Relaxed structures: P63/mmc TaS2(0001) on C2/m Zn2V2O7(110)

8 cells of TaS2(0001) on 3 of Zn2V2O7(110), with [11-20] along [1-12]; the film is strained by +4.9% and −2.2% in the plane and −0.7% along its normal. The learned potential PET-MAD placed the film on the substrate, for up to three pairs of terminations. DFT then relaxed up to 6 Å on each side of the interface, with the rest of the substrate held and the rest of the film rigid, and the same atoms of each slab alone.

The interface (84 O, 32 S, 16 Ta, 24 V and 24 Zn atoms), relaxed in r2SCAN+rVV10:
180
Lattice="4.1871 5.263 0 -10.7157 5.263 0 0 0 44.8" pbc="T T F"
O -0.397 2.389 6.94
O -6.145 7.652 6.94
O -1.177 7.651 6.94
O -8.013 5.341 7.072
O -3.045 5.341 7.072
O 1.923 5.341 7.072
Zn -3.969 3.667 7.581
Zn 0.999 3.667 7.581
Zn -4.749 8.93 7.581
V -1.498 1.421 7.795
V -7.246 6.684 7.795
V -2.279 6.684 7.795
O -2.657 2.457 8.548
O -8.405 7.72 8.548
O -3.438 7.72 8.548
O -0.551 0.749 9.111
O -6.299 6.012 9.111
O -1.331 6.012 9.111
O -4.587 3.949 9.434
O 0.381 3.949 9.434
O -5.367 9.212 9.434
V -5.516 5.05 10.32
V -0.548 5.051 10.32
V -6.296 10.313 10.32
Zn -3.144 2.77 10.576
Zn 1.823 2.77 10.576
Zn -3.925 8.033 10.576
O -9.562 6.228 11.123
O -4.594 6.228 11.123
O 0.373 6.228 11.123
O -6.872 4.314 11.154
O -1.905 4.314 11.154
O 3.063 4.314 11.154
O -4.392 3.762 11.981
O 0.576 3.763 11.981
O -5.172 9.025 11.981
O -1.654 1.865 12.12
O -7.402 7.128 12.12
O -2.434 7.128 12.12
Zn -8.09 5.306 12.527
Zn -3.122 5.306 12.527
Zn 1.846 5.306 12.527
V -5.703 3.072 12.887
V -0.735 3.072 12.887
V -6.483 8.335 12.887
O -6.622 4.16 13.816
O -1.654 4.16 13.816
O -7.402 9.423 13.816
O 0.142 2.174 14.102
O -5.606 7.437 14.102
O -0.638 7.437 14.102
O -8.777 5.451 14.389
O -3.81 5.451 14.389
O 1.158 5.451 14.389
V -9.696 6.539 15.318
V -4.728 6.539 15.318
V 0.239 6.539 15.318
Zn -7.309 4.305 15.678
Zn -2.341 4.305 15.678
Zn 2.626 4.305 15.678
O -3.029 2.483 16.085
O 1.939 2.483 16.085
O -3.81 7.746 16.085
O -0.305 0.594 16.241
O -6.053 5.856 16.241
O -1.086 5.856 16.241
O -8.565 5.299 16.995
O -3.597 5.299 16.995
O 1.37 5.299 16.995
O -5.841 3.409 17.151
O -0.873 3.409 17.151
O -6.622 8.672 17.151
Zn -1.561 1.587 17.559
Zn -7.309 6.85 17.559
Zn -2.341 6.85 17.559
V -4.922 4.617 17.919
V 0.045 4.617 17.919
V -5.703 9.88 17.919
O -0.093 0.442 18.847
O -5.841 5.705 18.847
O -0.873 5.705 18.847
O -4.045 3.719 19.134
O 0.923 3.719 19.134
O -4.825 8.982 19.134
O -2.249 1.733 19.42
O -7.997 6.996 19.42
O -3.029 6.996 19.42
V -3.167 2.821 20.349
V 1.801 2.82 20.349
V -3.948 8.084 20.349
Zn -0.78 0.587 20.709
Zn -6.529 5.85 20.709
Zn -1.561 5.85 20.709
O -7.198 4.015 21.132
O 2.752 4.016 21.092
O 0.49 2.14 21.245
O -2.185 3.977 21.151
O -5.256 7.398 21.235
O -0.286 7.398 21.259
O -2.821 6.822 22.038
O -9.911 4.871 22.117
O -5.036 4.981 22.055
O -7.723 6.806 22.095
O -1.886 1.409 22.168
O 0.189 4.784 22.233
Zn -5.757 3.161 22.413
Zn -0.795 3.092 22.55
Zn -6.622 8.437 22.615
V -4.219 6.196 22.898
V -8.908 5.894 23.016
V 1.446 5.48 23.116
O 2.631 4.281 23.82
O -5.242 7.289 23.768
O 0.921 1.633 23.992
O -7.958 4.816 24.031
O -3.442 5.269 24.14
O -5.767 3.076 24.379
O 0.785 6.277 24.391
O -1.243 3.408 24.471
V -6.919 4.085 25.243
V -2.378 4.426 25.293
Zn 0.006 2.226 25.647
Zn -0.424 7.202 25.59
V 2.741 4.287 25.674
Zn -5.328 7.174 25.778
O -6.102 5.342 26.023
O -6.749 8.459 25.965
O -0.999 0.627 26.082
O -1.583 5.677 26.104
O -3.694 8.305 26.147
O -3.405 3.431 26.181
O 1.234 3.655 26.16
S -2.48 2.385 28.85
S -5.702 3.076 28.845
S -0.371 5.038 28.84
S -3.623 5.725 28.836
S -6.814 6.389 28.841
S 0.686 1.768 28.877
S 2.804 4.388 28.921
S -4.731 9.003 28.853
Ta -0.754 3.141 30.405
Ta -3.873 3.736 30.369
Ta -7.156 4.449 30.38
Ta -10.271 5.059 30.43
Ta 1.352 5.733 30.425
Ta -1.804 6.332 30.371
Ta -5.045 7.054 30.394
Ta -8.218 7.653 30.421
S 0.676 1.781 31.942
S -5.703 3.078 31.878
S 2.798 4.394 31.944
S -3.613 5.714 31.907
S -2.506 2.422 31.955
S -0.407 5.055 31.967
S -6.793 6.359 31.955
S -4.694 8.979 31.959
S -1.087 1.05 34.955
S 1.006 3.682 34.955
S -2.196 4.34 34.955
S -5.398 4.998 34.955
S -8.601 5.655 34.955
S -0.102 6.971 34.955
S -3.305 7.629 34.955
S -6.507 8.287 34.955
Ta -0.777 3.008 36.485
Ta -3.979 3.666 36.485
Ta -7.181 4.324 36.485
Ta 1.317 5.64 36.485
Ta -1.885 6.298 36.485
Ta -5.088 6.956 36.485
Ta -8.29 7.614 36.485
Ta -6.197 10.245 36.485
S -1.085 1.053 38.031
S 1.008 3.684 38.031
S -2.194 4.342 38.031
S -5.396 5 38.031
S -8.599 5.658 38.031
S -0.101 6.974 38.031
S -3.303 7.632 38.031
S -6.505 8.29 38.031

The strained slab of P63/mmc TaS2(0001) alone (32 S and 16 Ta atoms), relaxed in r2SCAN+rVV10:
48
Lattice="4.1871 5.263 0 -10.7157 5.263 0 0 0 22.4" pbc="T T F"
S 0.716 1.748 6.655
S -2.486 2.406 6.655
S -5.688 3.064 6.655
S 2.81 4.379 6.655
S -0.392 5.037 6.655
S -3.595 5.695 6.655
S -6.797 6.353 6.655
S -4.703 8.985 6.655
Ta -0.7 3.083 8.198
Ta -3.903 3.741 8.198
Ta -7.105 4.399 8.198
Ta 1.393 5.714 8.198
Ta -1.809 6.372 8.198
Ta -5.012 7.03 8.198
Ta -8.214 7.688 8.198
Ta -6.12 10.32 8.198
S 0.719 1.753 9.73
S -2.483 2.411 9.73
S -5.686 3.069 9.73
S 2.812 4.384 9.73
S -0.39 5.042 9.73
S -3.592 5.7 9.73
S -6.795 6.358 9.73
S -4.701 8.989 9.73
S -1.191 1.028 12.669
S 0.903 3.66 12.669
S -2.3 4.318 12.669
S -5.502 4.976 12.669
S -8.704 5.633 12.669
S -0.206 6.949 12.669
S -3.408 7.607 12.669
S -6.611 8.265 12.669
Ta -0.88 2.986 14.199
Ta -4.083 3.644 14.199
Ta -7.285 4.302 14.199
Ta 1.213 5.618 14.199
Ta -1.989 6.276 14.199
Ta -5.192 6.934 14.199
Ta -8.394 7.591 14.199
Ta -6.3 10.223 14.199
S -1.189 1.031 15.745
S 0.904 3.662 15.745
S -2.298 4.32 15.745
S -5.5 4.978 15.745
S -8.703 5.636 15.745
S -0.204 6.952 15.745
S -3.407 7.61 15.745
S -6.609 8.268 15.745
